Relaxed structures: R3m BaTiO3(11-20) on R-3c IrF3(10-14)

3 cells of BaTiO3(11-20) on 2 of IrF3(10-14), with [0001] along [20-2-1]; the film is strained by +4.3% and −0.2% in the plane and −0.3% along its normal. The learned potential PET-MAD placed the film on the substrate, for up to three pairs of terminations. DFT then relaxed up to 6 Å on each side of the interface, with the rest of the substrate held and the rest of the film rigid, and the same atoms of each slab alone.

The interface (21 Ba, 84 F, 28 Ir, 63 O and 21 Ti atoms), relaxed in r2SCAN+rVV10:
217
Lattice="0 7.2403 0 -9.7763 0 0 0 0 51.84" pbc="T T F"
F -8.506 2.891 6.77
F -3.617 2.891 6.77
F -6.16 6.505 6.764
F -1.272 6.505 6.764
F -8.888 0.326 7.895
F -4 0.326 7.895
F -5.779 3.947 7.89
F -0.89 3.947 7.89
Ir -9.764 2.15 7.988
Ir -4.876 2.15 7.988
Ir -4.904 5.771 7.986
Ir -0.016 5.771 7.986
F -6.497 1.281 8.917
F -1.608 1.281 8.917
F -8.173 4.904 8.92
F -3.285 4.904 8.92
F -9.017 2.381 9.816
F -4.128 2.381 9.816
F -5.651 6.006 9.813
F -0.763 6.006 9.813
Ir -7.339 1.646 10.691
Ir -2.451 1.646 10.691
F -6.468 3.455 10.68
F -1.58 3.455 10.68
Ir -7.327 5.267 10.691
Ir -2.439 5.267 10.691
F -8.199 7.075 10.676
F -3.311 7.075 10.676
F -5.692 0.902 11.57
F -0.804 0.902 11.57
F -8.973 4.521 11.57
F -4.085 4.521 11.57
F -8.122 2.024 12.518
F -3.234 2.024 12.518
F -6.543 5.644 12.518
F -1.655 5.644 12.518
Ir -4.888 1.28 13.374
Ir 0 1.28 13.374
F -5.753 3.09 13.374
F -0.865 3.09 13.374
Ir -4.888 4.9 13.374
Ir 0 4.9 13.374
F -8.911 6.71 13.374
F -4.023 6.71 13.374
F -6.543 0.536 14.23
F -1.655 0.536 14.23
F -8.122 4.156 14.23
F -3.234 4.156 14.23
F -8.987 1.704 15.169
F -4.099 1.704 15.169
F -5.678 5.324 15.169
F -0.789 5.324 15.169
Ir -7.332 0.96 16.025
Ir -2.444 0.96 16.025
F -6.467 2.77 16.025
F -1.579 2.77 16.025
Ir -7.332 4.58 16.025
Ir -2.444 4.58 16.025
F -8.197 6.39 16.025
F -3.309 6.39 16.025
F -5.678 0.216 16.882
F -0.789 0.216 16.882
F -8.987 3.836 16.882
F -4.099 3.836 16.882
F -8.122 1.384 17.82
F -3.234 1.384 17.82
F -6.543 5.004 17.82
F -1.655 5.004 17.82
Ir -4.888 0.64 18.677
Ir 0 0.64 18.677
F -5.753 2.45 18.677
F -0.865 2.45 18.677
Ir -4.888 4.26 18.677
Ir 0 4.26 18.677
F -8.911 6.07 18.677
F -4.023 6.07 18.677
F -8.122 3.516 19.533
F -3.234 3.516 19.533
F -6.543 7.136 19.533
F -1.655 7.136 19.533
F -4.088 1.041 20.476
F -8.999 1.068 20.47
F -5.681 4.647 20.473
F -0.802 4.695 20.463
Ir -7.355 0.28 21.316
Ir -2.425 0.297 21.336
F -6.465 2.074 21.349
Ir -7.319 3.882 21.342
Ir -2.425 3.908 21.346
F -8.185 5.7 21.273
F -3.291 5.72 21.314
F -1.549 2.103 21.384
F -5.663 6.796 22.068
F -0.728 6.856 22.122
F -3.983 3.036 22.277
F -8.924 3.096 22.286
F -8.199 0.746 23.079
F -6.447 4.289 23.092
F -1.582 4.421 23.101
F -3.074 0.573 23.22
F -8.856 5.453 23.797
Ir -4.874 7.147 23.919
F -3.985 5.319 23.965
Ir -0.024 7.194 23.952
F -5.771 1.708 24.078
Ir -4.883 3.508 24.074
Ir -9.739 3.718 24.08
F -0.829 1.842 24.252
F -6.615 6.528 24.541
F -8.235 2.901 25.167
F -3.385 2.735 25.276
O -0.771 4.697 25.642
O -4.16 0.087 25.723
O -5.793 4.15 25.689
F -9.046 0.064 25.796
Ba -3.442 4.904 26.793
Ba -0.325 2.281 26.977
O -1.652 7.017 27.017
Ba -6.747 7.127 26.954
Ti -3.749 1.203 27.101
Ti -6.757 3.694 27.116
O -8.257 4.814 27.144
Ti -0.263 5.834 27.08
O -5.266 2.125 27.223
O -2.668 2.354 28.246
O -7.66 2.277 28.309
O -5.858 4.709 28.392
O -1.008 4.679 28.414
O -4.235 7.11 28.437
O -9.122 7.131 28.465
Ti -8.44 1.245 29.716
O -0.224 2.235 29.793
Ti -1.91 3.655 29.8
O -3.43 4.667 29.79
Ba -8.376 4.794 29.845
Ti -5.119 6.09 29.829
O -6.645 7.077 29.801
Ba -1.839 7.204 29.78
Ba -5.147 2.397 29.853
O -7.564 2.258 31.148
O -2.693 2.252 31.192
O -1.064 4.634 31.165
O -5.917 4.682 31.231
O -9.193 7.062 31.243
O -4.287 7.066 31.199
Ti -3.493 1.281 32.608
O -5.067 2.243 32.609
Ba -0.228 2.385 32.609
Ti -6.752 3.694 32.608
O -8.326 4.656 32.609
Ba -3.487 4.799 32.609
Ti -0.234 6.107 32.608
O -1.808 7.07 32.609
Ba -6.746 7.212 32.609
O -7.57 2.246 34.039
O -2.684 2.248 33.998
O -5.943 4.661 33.998
O -1.052 4.66 34.039
O -9.202 7.074 33.998
O -4.311 7.073 34.039
Ti -8.381 1.281 35.426
O -0.179 2.243 35.427
Ba -5.117 2.385 35.427
Ti -1.864 3.694 35.426
O -3.438 4.656 35.427
Ba -8.375 4.799 35.427
Ti -5.122 6.107 35.426
O -6.696 7.07 35.427
Ba -1.858 7.212 35.427
O -7.572 2.248 36.816
O -1.055 4.661 36.816
O -4.314 7.074 36.816
O -2.682 2.246 36.857
O -5.94 4.66 36.857
O -9.199 7.073 36.857
Ti -3.493 1.281 38.244
O -5.067 2.243 38.245
Ba -0.228 2.385 38.244
Ti -6.752 3.694 38.244
O -8.326 4.656 38.245
Ba -3.487 4.799 38.244
Ti -0.234 6.107 38.244
O -1.808 7.07 38.245
Ba -6.746 7.212 38.244
O -2.684 2.248 39.633
O -5.943 4.661 39.633
O -9.202 7.074 39.633
O -7.57 2.246 39.675
O -1.052 4.66 39.675
O -4.311 7.073 39.675
Ba -5.13 2.381 41.029
Ba -8.389 4.795 41.029
Ba -1.871 7.208 41.029
Ti -8.38 1.292 41.087
O -0.181 2.255 41.085
Ti -1.862 3.705 41.087
O -3.44 4.669 41.085
Ti -5.121 6.119 41.087
O -6.698 7.082 41.085
O -2.687 2.258 42.366
O -5.945 4.672 42.366
O -9.204 7.085 42.366
O -7.607 2.164 42.541
O -1.09 4.578 42.541
O -4.348 6.991 42.541
Ti -3.397 1.393 43.791
Ti -6.655 3.807 43.791
Ti -0.138 6.22 43.791
O -5.14 2.187 43.859
O -8.399 4.6 43.859
O -1.881 7.014 43.859
Ba -0.205 2.341 43.968
Ba -3.464 4.754 43.968
Ba -6.723 7.168 43.968
O -2.616 2.337 45.017
O -5.875 4.751 45.017
O -9.134 7.164 45.017

The strained slab of R3m BaTiO3(11-20) alone (21 Ba, 63 O and 21 Ti atoms), relaxed in r2SCAN+rVV10:
105
Lattice="0 7.2403 0 -9.7763 0 0 0 0 33.6" pbc="T T F"
O -7.677 2.324 7.218
O -1.157 4.74 7.218
O -4.416 7.154 7.218
Ba -5.279 2.324 8.26
Ba -8.536 4.739 8.26
Ba -2.019 7.153 8.26
Ti -8.46 1.381 8.444
O -0.423 2.189 8.388
Ti -1.94 3.795 8.443
O -3.681 4.602 8.386
Ti -5.199 6.208 8.443
O -6.939 7.014 8.387
O -2.899 2.155 9.669
O -6.157 4.567 9.669
O -9.416 6.981 9.668
O -7.754 2.248 9.869
O -1.237 4.662 9.869
O -4.495 7.075 9.869
Ti -3.663 1.29 11.132
O -5.249 2.247 11.133
Ti -6.922 3.703 11.133
O -8.507 4.66 11.133
Ti -0.404 6.117 11.132
O -1.989 7.074 11.133
Ba -0.412 2.374 11.197
Ba -3.671 4.787 11.197
Ba -6.929 7.2 11.196
O -2.846 2.261 12.512
O -6.105 4.675 12.512
O -9.364 7.088 12.512
O -7.737 2.247 12.62
O -1.219 4.66 12.62
O -4.478 7.073 12.62
Ti -8.556 1.286 13.983
O -0.353 2.248 13.983
Ba -5.291 2.391 13.983
Ti -2.038 3.699 13.983
O -3.612 4.662 13.983
Ba -8.55 4.804 13.983
Ti -5.297 6.113 13.983
O -6.871 7.075 13.983
Ba -2.032 7.218 13.983
O -7.747 2.253 15.372
O -2.856 2.252 15.414
O -6.115 4.665 15.414
O -1.229 4.666 15.372
O -9.374 7.078 15.414
O -4.488 7.08 15.372
Ti -3.667 1.286 16.8
O -5.241 2.248 16.801
Ba -0.403 2.391 16.801
Ti -6.926 3.699 16.8
O -8.5 4.662 16.801
Ba -3.662 4.804 16.801
Ti -0.409 6.113 16.8
O -1.982 7.075 16.801
Ba -6.92 7.218 16.801
O -7.744 2.252 18.231
O -2.858 2.253 18.19
O -6.117 4.666 18.19
O -1.227 4.665 18.231
O -9.376 7.08 18.19
O -4.485 7.078 18.231
Ti -8.556 1.286 19.618
O -0.353 2.248 19.619
Ba -5.291 2.391 19.618
Ti -2.038 3.699 19.618
O -3.612 4.662 19.619
Ba -8.55 4.804 19.618
Ti -5.297 6.113 19.618
O -6.871 7.075 19.619
Ba -2.032 7.218 19.618
O -7.747 2.253 21.007
O -2.856 2.252 21.049
O -6.115 4.665 21.049
O -1.229 4.666 21.007
O -9.374 7.078 21.049
O -4.488 7.08 21.007
Ba -0.416 2.387 22.403
Ba -3.675 4.8 22.403
Ba -6.934 7.213 22.403
Ti -3.666 1.297 22.461
O -5.243 2.261 22.459
Ti -6.925 3.711 22.461
O -8.502 4.674 22.459
Ti -0.407 6.124 22.461
O -1.985 7.088 22.459
O -7.749 2.264 23.74
O -1.232 4.677 23.74
O -4.49 7.091 23.74
O -2.893 2.17 23.915
O -6.152 4.583 23.915
O -9.411 6.997 23.915
Ti -8.459 1.399 25.165
O -0.426 2.192 25.233
Ti -1.941 3.812 25.165
O -3.685 4.606 25.233
Ti -5.2 6.226 25.165
O -6.944 7.019 25.233
Ba -5.268 2.346 25.342
Ba -8.527 4.76 25.342
Ba -2.009 7.173 25.342
O -7.679 2.343 26.392
O -1.161 4.756 26.392
O -4.42 7.17 26.392

The interface (21 Ba, 84 F, 28 Ir, 63 O and 21 Ti atoms), relaxed in r2SCAN+rVV10:
217
Lattice="0 7.2403 0 -9.7763 0 0 0 0 51.84" pbc="T T F"
F -8.953 5.048 6.556
F -4.065 5.048 6.556
F -6.319 6.458 7.25
F -1.43 6.458 7.25
F -5.797 3.789 8.117
F -0.908 3.789 8.117
F -8.917 0.142 8.154
F -4.029 0.142 8.154
Ir -4.927 1.953 8.203
Ir -0.039 1.953 8.203
Ir -4.899 5.587 8.165
Ir -0.011 5.587 8.165
F -6.654 1.358 8.983
F -1.766 1.358 8.983
F -8.162 4.792 9.106
F -3.273 4.792 9.106
F -8.974 2.412 9.966
F -4.086 2.412 9.966
F -5.756 6.077 9.958
F -0.868 6.077 9.958
Ir -7.348 1.655 10.855
Ir -2.46 1.655 10.855
F -6.47 3.461 10.866
F -1.581 3.461 10.866
Ir -7.345 5.265 10.869
Ir -2.457 5.265 10.869
F -8.217 7.078 10.859
F -3.328 7.078 10.859
F -5.692 0.905 11.732
F -0.804 0.905 11.732
F -8.981 4.486 11.741
F -4.093 4.486 11.741
F -8.122 2.024 12.68
F -3.234 2.024 12.68
F -6.543 5.644 12.68
F -1.655 5.644 12.68
Ir -4.888 1.28 13.537
Ir 0 1.28 13.537
F -5.753 3.09 13.537
F -0.865 3.09 13.537
Ir -4.888 4.9 13.537
Ir 0 4.9 13.537
F -8.911 6.71 13.537
F -4.023 6.71 13.537
F -6.543 0.536 14.393
F -1.655 0.536 14.393
F -8.122 4.156 14.393
F -3.234 4.156 14.393
F -8.987 1.704 15.332
F -4.099 1.704 15.332
F -5.678 5.324 15.332
F -0.789 5.324 15.332
Ir -7.332 0.96 16.188
Ir -2.444 0.96 16.188
F -6.467 2.77 16.188
F -1.579 2.77 16.188
Ir -7.332 4.58 16.188
Ir -2.444 4.58 16.188
F -8.197 6.39 16.188
F -3.309 6.39 16.188
F -5.678 0.216 17.045
F -0.789 0.216 17.045
F -8.987 3.836 17.045
F -4.099 3.836 17.045
F -8.122 1.384 17.983
F -3.234 1.384 17.983
F -6.543 5.004 17.983
F -1.655 5.004 17.983
Ir -4.888 0.64 18.84
Ir 0 0.64 18.84
F -5.753 2.45 18.84
F -0.865 2.45 18.84
Ir -4.888 4.26 18.84
Ir 0 4.26 18.84
F -8.911 6.07 18.84
F -4.023 6.07 18.84
F -8.122 3.516 19.696
F -3.234 3.516 19.696
F -6.543 7.136 19.696
F -1.655 7.136 19.696
F -8.969 1.036 20.641
F -4.108 1.103 20.614
F -5.701 4.688 20.625
F -0.798 4.652 20.632
Ir -7.299 0.308 21.517
Ir -2.47 0.31 21.452
F -1.581 2.107 21.491
Ir -7.328 3.921 21.518
Ir -2.438 3.916 21.506
F -8.179 5.737 21.504
F -3.309 5.73 21.451
F -6.44 2.122 21.554
F -0.774 6.833 22.215
F -5.573 6.94 22.31
F -8.886 3.09 22.508
F -4.049 3.168 22.492
F -3.389 0.827 23.126
F -6.462 4.448 23.254
F -1.586 4.354 23.254
F -8 0.602 23.388
F -3.978 5.464 24.066
Ir -0.038 7.193 24.086
Ir -4.848 0.015 24.195
F -0.95 1.753 24.216
Ir -4.879 3.71 24.242
F -8.931 5.36 24.206
Ir -0.071 3.555 24.288
F -5.741 1.861 24.407
F -1.8 6.601 24.68
F -3.438 2.857 25.424
F -8.391 2.766 25.54
F -5.902 4.513 25.849
O -9.215 0.133 25.932
O -1.074 4.18 25.881
O -4.594 7.164 26.041
Ba -8.563 4.92 27.082
Ba -2.119 7.152 27.066
Ba -5.425 2.272 27.198
Ti -8.854 1.205 27.338
Ti -2.079 3.7 27.285
O -0.605 2.14 27.427
O -3.611 4.769 27.354
Ti -5.309 6.053 27.419
O -6.864 6.994 27.39
O -2.997 2.247 28.544
O -7.782 2.362 28.497
O -6.118 4.647 28.617
O -1.208 4.72 28.596
O -9.401 7.134 28.671
O -4.499 7.084 28.718
Ti -3.732 1.297 29.997
O -5.316 2.234 30.029
Ti -7.004 3.702 29.992
O -8.545 4.697 30.009
Ti -0.483 6.117 30.041
O -2.025 7.092 30.027
Ba -6.987 0.002 30.064
Ba -0.461 2.429 30.066
Ba -3.705 4.795 30.066
O -7.813 2.259 31.441
O -2.899 2.276 31.379
O -6.169 4.66 31.39
O -9.43 7.079 31.424
O -1.269 4.688 31.458
O -4.527 7.086 31.483
Ti -8.609 1.303 32.845
O -0.406 2.265 32.846
Ba -5.344 2.408 32.845
Ti -2.091 3.717 32.845
O -3.665 4.679 32.846
Ba -8.603 4.822 32.845
Ti -5.35 6.13 32.845
O -6.924 7.092 32.846
Ba -2.085 7.235 32.845
O -7.8 2.27 34.234
O -1.282 4.684 34.234
O -4.541 7.097 34.234
O -2.909 2.269 34.276
O -6.168 4.682 34.276
O -9.427 7.096 34.276
Ti -3.721 1.303 35.663
O -5.295 2.265 35.664
Ba -0.456 2.408 35.663
Ti -6.98 3.717 35.663
O -8.553 4.679 35.664
Ba -3.715 4.822 35.663
Ti -0.462 6.13 35.663
O -2.036 7.092 35.664
Ba -6.974 7.235 35.663
O -7.798 2.269 37.094
O -2.912 2.27 37.052
O -6.171 4.684 37.052
O -1.28 4.682 37.094
O -9.429 7.097 37.052
O -4.539 7.096 37.094
Ti -8.609 1.303 38.48
O -0.406 2.265 38.481
Ba -5.344 2.408 38.481
Ti -2.091 3.717 38.48
O -3.665 4.679 38.481
Ba -8.603 4.822 38.481
Ti -5.35 6.13 38.48
O -6.924 7.092 38.481
Ba -2.085 7.235 38.481
O -7.8 2.27 39.87
O -2.909 2.269 39.911
O -6.168 4.682 39.911
O -1.282 4.684 39.87
O -9.427 7.096 39.911
O -4.541 7.097 39.87
Ti -3.72 1.315 41.324
O -5.297 2.278 41.322
Ba -0.469 2.404 41.266
Ti -6.978 3.728 41.324
O -8.556 4.691 41.322
Ba -3.728 4.818 41.266
Ti -0.461 6.141 41.324
O -2.038 7.105 41.322
Ba -6.987 7.231 41.266
O -7.803 2.281 42.603
O -1.285 4.695 42.603
O -4.544 7.108 42.603
O -2.947 2.187 42.777
O -6.205 4.601 42.777
O -9.464 7.014 42.777
Ti -8.512 1.416 44.028
Ti -1.995 3.83 44.028
Ti -5.253 6.243 44.028
O -0.479 2.21 44.096
O -3.738 4.623 44.096
O -6.997 7.037 44.096
Ba -5.321 2.364 44.204
Ba -8.58 4.777 44.204
Ba -2.062 7.19 44.204
O -7.732 2.36 45.254
O -1.215 4.774 45.254
O -4.473 7.187 45.254

The interface (21 Ba, 84 F, 28 Ir, 63 O and 21 Ti atoms), relaxed in r2SCAN+rVV10:
217
Lattice="0 7.2403 0 -9.7763 0 0 0 0 53.76" pbc="T T F"
F -5.306 1.744 7.343
F -0.418 1.744 7.343
F -9.393 5.361 7.34
F -4.505 5.361 7.34
F -8.884 0.145 9.115
F -3.996 0.145 9.115
F -5.795 3.764 9.125
F -0.907 3.764 9.125
Ir -4.893 1.946 9.163
Ir -0.004 1.946 9.163
Ir -4.896 5.565 9.164
Ir -0.008 5.565 9.164
F -6.483 1.272 10.169
F -1.594 1.272 10.169
F -8.18 4.901 10.169
F -3.292 4.901 10.169
F -8.977 2.373 11.043
F -4.088 2.373 11.043
F -5.688 5.992 11.045
F -0.8 5.992 11.045
F -6.47 3.479 11.942
F -1.582 3.479 11.942
F -8.196 7.099 11.94
F -3.308 7.099 11.94
Ir -7.327 1.666 11.954
Ir -2.438 1.666 11.954
Ir -7.34 5.286 11.955
Ir -2.452 5.286 11.955
F -5.685 0.898 12.825
F -0.797 0.898 12.825
F -8.981 4.516 12.824
F -4.093 4.516 12.824
F -8.122 2.024 13.768
F -3.234 2.024 13.768
F -6.543 5.644 13.768
F -1.655 5.644 13.768
Ir -4.888 1.28 14.624
Ir 0 1.28 14.624
F -5.753 3.09 14.624
F -0.865 3.09 14.624
Ir -4.888 4.9 14.624
Ir 0 4.9 14.624
F -8.911 6.71 14.624
F -4.023 6.71 14.624
F -6.543 0.536 15.481
F -1.655 0.536 15.481
F -8.122 4.156 15.481
F -3.234 4.156 15.481
F -8.987 1.704 16.419
F -4.099 1.704 16.419
F -5.678 5.324 16.419
F -0.789 5.324 16.419
Ir -7.332 0.96 17.276
Ir -2.444 0.96 17.276
F -6.467 2.77 17.276
F -1.579 2.77 17.276
Ir -7.332 4.58 17.276
Ir -2.444 4.58 17.276
F -8.197 6.39 17.276
F -3.309 6.39 17.276
F -5.678 0.216 18.132
F -0.789 0.216 18.132
F -8.987 3.836 18.132
F -4.099 3.836 18.132
F -8.122 1.384 19.071
F -3.234 1.384 19.071
F -6.543 5.004 19.071
F -1.655 5.004 19.071
Ir -4.888 0.64 19.927
Ir 0 0.64 19.927
F -5.753 2.45 19.927
F -0.865 2.45 19.927
Ir -4.888 4.26 19.927
Ir 0 4.26 19.927
F -8.911 6.07 19.927
F -4.023 6.07 19.927
F -8.122 3.516 20.784
F -3.234 3.516 20.784
F -6.543 7.136 20.784
F -1.655 7.136 20.784
F -9.004 1.035 21.703
F -4.073 1.096 21.697
F -0.801 4.635 21.722
F -5.685 4.742 21.698
Ir -2.465 0.288 22.581
Ir -7.361 0.355 22.611
F -1.572 2.085 22.617
F -6.465 2.162 22.593
Ir -2.439 3.895 22.619
Ir -7.316 3.976 22.569
F -3.326 5.709 22.61
F -8.212 5.777 22.57
F -8.885 3.095 23.376
F -0.989 6.645 23.602
F -4.05 3.298 23.674
F -5.823 7.065 23.798
F -6.43 4.603 24.227
F -8.371 0.718 24.28
F -3.234 0.852 24.288
F -1.558 4.148 24.394
F -8.854 5.014 25.064
F -5.7 2.29 25.292
Ir -9.769 3.253 25.308
Ir -9.71 6.789 25.336
Ir -4.811 4.059 25.39
Ir -4.822 0.483 25.457
F -3.942 5.888 25.464
F -0.81 1.392 25.603
F -8.264 6.766 26.62
F -3.291 0.857 26.72
F -8.41 2.528 26.699
O -0.868 5.768 26.737
O -6.24 0.458 26.884
O -3.726 3.359 26.867
F -5.626 4.885 27.041
Ti -7.599 0.982 28.035
Ba -1.405 2.468 28.167
Ba -7.897 4.73 28.212
O -6.194 2.58 28.429
O -9.431 0.474 28.453
Ti -4.633 3.562 28.461
Ti -1.311 6.099 28.492
O -2.836 5.122 28.588
Ba -4.532 7.115 28.582
O -6.998 0.068 29.558
O -2.075 0.263 29.706
O -3.707 2.525 29.657
O -0.383 5.024 29.659
O -8.643 2.731 29.794
O -5.417 4.909 29.799
Ba -9.38 0.138 31.067
Ba -6.231 2.403 31.128
O -1.293 2.619 31.135
Ti -9.45 3.582 31.127
O -4.482 0.199 31.197
Ti -2.896 1.197 31.18
Ba -2.909 4.854 31.199
O -7.793 5.029 31.191
Ti -6.232 5.933 31.182
O -2.096 0.211 32.516
O -8.638 2.593 32.54
O -5.388 5.001 32.544
O -6.998 0.174 32.552
O -3.748 2.603 32.56
O -0.508 5.054 32.573
Ba -4.557 0.045 33.96
O -9.395 0.188 33.96
Ti -7.821 1.15 33.959
Ba -1.298 2.458 33.96
O -6.136 2.601 33.96
Ti -4.563 3.563 33.959
Ba -7.816 4.872 33.96
O -2.878 5.015 33.96
Ti -1.304 5.977 33.959
O -7.013 0.183 35.349
O -3.754 2.596 35.349
O -0.495 5.01 35.349
O -2.122 0.184 35.39
O -8.639 2.598 35.39
O -5.381 5.011 35.39
Ba -9.445 0.045 36.777
O -4.507 0.188 36.778
Ti -2.933 1.15 36.777
Ba -6.186 2.458 36.777
O -1.248 2.601 36.778
Ti -9.451 3.563 36.777
Ba -2.927 4.872 36.777
O -7.766 5.015 36.778
Ti -6.192 5.977 36.777
O -7.01 0.184 38.208
O -2.124 0.183 38.166
O -8.642 2.596 38.166
O -3.751 2.598 38.208
O -5.383 5.01 38.166
O -0.492 5.011 38.208
Ba -4.557 0.045 39.595
O -9.395 0.188 39.596
Ti -7.821 1.15 39.595
Ba -1.298 2.458 39.595
O -6.136 2.601 39.596
Ti -4.563 3.563 39.595
Ba -7.816 4.872 39.595
O -2.878 5.015 39.596
Ti -1.304 5.977 39.595
O -7.013 0.183 40.984
O -2.122 0.184 41.026
O -8.639 2.598 41.026
O -3.754 2.596 40.984
O -5.381 5.011 41.026
O -0.495 5.01 40.984
Ba -9.458 0.049 42.38
O -4.509 0.175 42.436
Ti -2.932 1.139 42.438
Ba -6.199 2.462 42.38
O -1.25 2.588 42.436
Ti -9.45 3.552 42.438
Ba -2.941 4.876 42.38
O -7.768 5.002 42.436
Ti -6.191 5.965 42.438
O -7.015 0.172 43.717
O -3.756 2.585 43.717
O -0.497 4.999 43.717
O -2.159 0.266 43.891
O -8.677 2.679 43.891
O -5.418 5.093 43.891
Ti -7.725 1.037 45.142
Ti -4.466 3.45 45.142
Ti -1.207 5.864 45.142
O -9.468 0.243 45.21
O -6.209 2.657 45.21
O -2.951 5.07 45.21
Ba -4.534 0.09 45.319
Ba -1.275 2.503 45.319
Ba -7.793 4.916 45.319
O -6.945 0.093 46.368
O -3.686 2.506 46.368
O -0.427 4.92 46.368
